Relaxed structures: I4/mmm NbGa3(101) on Fm-3m Au(111)

2 cells of NbGa3(101) on 5 of Au(111), with [11-1] along [1-21]; the film is strained by +4.1% and −1.8% in the plane and −0.7% along its normal. The learned potential PET-MAD placed the film on the substrate, for up to three pairs of terminations. DFT then relaxed up to 6 Å on each side of the interface, with the rest of the substrate held and the rest of the film rigid, and the same atoms of each slab alone.

The interface (25 Au, 24 Ga and 8 Nb atoms), relaxed in r2SCAN+rVV10:
57
Lattice="0 5.0357 0 -7.2684 -2.5178 0 0 0 38.4" pbc="T T F"
Au -7.267 -0.842 7.138
Au -4.36 -0.842 7.138
Au -5.813 1.676 7.138
Au -2.906 1.676 7.138
Au -1.452 4.194 7.138
Au -5.814 -0.004 9.566
Au -2.907 -0.004 9.566
Au -4.361 2.514 9.566
Au -1.454 2.514 9.566
Au 0 5.032 9.566
Au -5.815 -1.679 11.937
Au -4.361 0.839 11.937
Au -1.454 0.839 11.937
Au -2.907 3.357 11.937
Au 0 3.357 11.937
Au -7.253 -0.884 14.286
Au -4.295 -0.866 14.273
Au -2.883 1.631 14.288
Au -5.817 1.699 14.252
Au -1.394 4.157 14.41
Au -5.742 0.055 16.517
Au -4.504 2.513 16.643
Au -1.393 2.266 16.664
Au -2.932 -0.059 16.753
Au -0.128 4.751 17.174
Ga -6.672 -0.797 18.644
Ga -2.962 3.047 18.583
Nb -1.901 0.562 19.393
Nb -5.532 1.775 19.351
Ga -4.499 -0.64 20.144
Ga -0.87 3.142 20.167
Ga -3.463 1.881 21.04
Ga -7.088 -1.946 21.068
Ga -2.429 -0.648 21.921
Ga -6.044 0.593 21.911
Nb -1.383 1.893 22.795
Nb -5.015 3.155 22.8
Ga -3.979 0.672 23.632
Ga -0.346 4.443 23.63
Ga -6.568 -0.562 24.508
Ga -2.934 3.215 24.508
Ga -1.872 0.728 25.365
Ga -5.506 1.986 25.365
Nb -4.461 -0.49 26.228
Nb -0.827 3.287 26.228
Ga -7.066 -1.716 27.093
Ga -3.432 2.061 27.093
Ga -2.37 -0.415 27.979
Ga -6.004 0.844 27.979
Ga -4.943 -1.624 28.756
Ga -1.308 2.152 28.756
Nb -3.913 0.915 29.683
Nb -0.279 4.692 29.683
Ga -6.493 -0.165 30.659
Ga -2.859 3.612 30.659
Ga -1.635 1.425 31.274
Ga -5.27 2.683 31.274

The strained slab of I4/mmm NbGa3(101) alone (24 Ga and 8 Nb atoms), relaxed in r2SCAN+rVV10:
32
Lattice="0 5.0357 0 -7.2684 -2.5178 0 0 0 25.92" pbc="T T F"
Ga -6.596 -0.832 6.61
Ga -2.962 2.945 6.61
Nb -1.85 0.61 7.506
Nb -5.484 1.869 7.506
Ga -4.41 -0.559 8.051
Ga -0.775 3.217 8.05
Ga -7.027 -1.81 9.118
Ga -3.393 1.966 9.119
Ga -2.367 -0.641 9.942
Ga -6.001 0.618 9.942
Nb -1.348 1.906 10.885
Nb -4.982 3.165 10.885
Ga -3.937 0.678 11.669
Ga -0.303 4.455 11.669
Ga -6.529 -0.543 12.577
Ga -2.895 3.234 12.577
Ga -1.832 0.746 13.434
Ga -5.466 2.005 13.434
Nb -4.422 -0.471 14.298
Nb -0.787 3.306 14.298
Ga -7.027 -1.697 15.162
Ga -3.393 2.08 15.162
Ga -2.33 -0.396 16.048
Ga -5.965 0.863 16.048
Ga -4.903 -1.605 16.825
Ga -1.269 2.171 16.825
Nb -3.874 0.934 17.752
Nb -0.24 4.71 17.752
Ga -6.454 -0.146 18.728
Ga -2.819 3.631 18.728
Ga -1.596 1.443 19.343
Ga -5.23 2.702 19.343

The interface (25 Au, 24 Ga and 8 Nb atoms), relaxed in r2SCAN+rVV10:
57
Lattice="0 5.0357 0 -7.2684 -2.5178 0 0 0 38.4" pbc="T T F"
Au -7.267 -0.842 6.968
Au -4.36 -0.842 6.968
Au -5.813 1.676 6.968
Au -2.906 1.676 6.968
Au -1.452 4.194 6.968
Au -5.814 -0.004 9.396
Au -2.907 -0.004 9.396
Au -4.361 2.514 9.396
Au -1.454 2.514 9.396
Au 0 5.032 9.396
Au -5.815 -1.679 11.767
Au -4.361 0.839 11.767
Au -1.454 0.839 11.767
Au -2.907 3.357 11.767
Au 0 3.357 11.767
Au -5.584 1.641 14.027
Au -1.474 4.255 13.992
Au -2.78 1.826 14.158
Au -7.185 -0.811 14.269
Au -4.382 -0.883 14.488
Au -7.142 1.839 16.162
Au -2.611 0.229 16.344
Au -6.047 -0.705 16.909
Au -4.675 1.762 17.389
Au -1.716 2.743 17.364
Ga -3.85 -0.897 18.259
Ga -0.606 0.527 18.282
Ga -6.621 0.514 19.226
Ga -2.945 1.656 19.361
Nb -5.542 2.933 20.101
Nb -1.876 4.161 20.187
Ga -4.528 0.357 20.913
Ga -0.815 1.636 20.956
Ga -3.475 2.894 21.848
Ga -7.072 1.66 21.86
Ga -6.027 -0.898 22.706
Ga -2.413 0.364 22.694
Nb -5 1.58 23.575
Nb -1.363 2.846 23.57
Ga -3.978 -0.954 24.434
Ga -0.344 0.305 24.434
Ga -6.552 0.273 25.293
Ga -2.918 1.532 25.293
Ga -5.49 2.761 26.15
Ga -1.856 4.019 26.15
Nb -4.459 0.21 26.968
Nb -0.825 1.469 26.968
Ga -7.092 1.438 27.903
Ga -3.458 2.697 27.903
Ga -6.036 -1.03 28.704
Ga -2.402 0.229 28.704
Ga -5.033 1.486 29.824
Ga -1.399 2.745 29.824
Nb -3.951 -1.119 30.355
Nb -0.317 0.14 30.355
Ga -6.486 -0.074 31.269
Ga -2.852 1.185 31.269

The strained slab of I4/mmm NbGa3(101) alone (24 Ga and 8 Nb atoms), relaxed in r2SCAN+rVV10:
32
Lattice="0 5.0357 0 -7.2684 -2.5178 0 0 0 25.92" pbc="T T F"
Ga -4.142 -0.183 6.546
Ga -0.507 1.074 6.545
Ga -6.527 0.653 7.226
Ga -2.892 1.912 7.227
Nb -5.336 2.928 8.191
Nb -1.702 4.187 8.19
Ga -4.323 0.386 9.076
Ga -0.688 1.645 9.075
Ga -6.904 1.627 9.9
Ga -3.269 2.886 9.9
Ga -5.866 -0.915 10.751
Ga -2.232 0.344 10.751
Nb -4.824 1.572 11.623
Nb -1.189 2.831 11.623
Ga -3.804 -0.966 12.497
Ga -0.169 0.293 12.497
Ga -6.378 0.261 13.355
Ga -2.743 1.52 13.355
Ga -5.315 2.749 14.212
Ga -1.681 4.008 14.212
Nb -4.284 0.198 15.031
Nb -0.65 1.457 15.031
Ga -6.918 1.427 15.966
Ga -3.283 2.685 15.966
Ga -5.861 -1.042 16.767
Ga -2.227 0.217 16.767
Ga -4.859 1.474 17.887
Ga -1.224 2.733 17.887
Nb -3.776 -1.131 18.417
Nb -0.142 0.128 18.417
Ga -6.311 -0.086 19.332
Ga -2.677 1.173 19.332
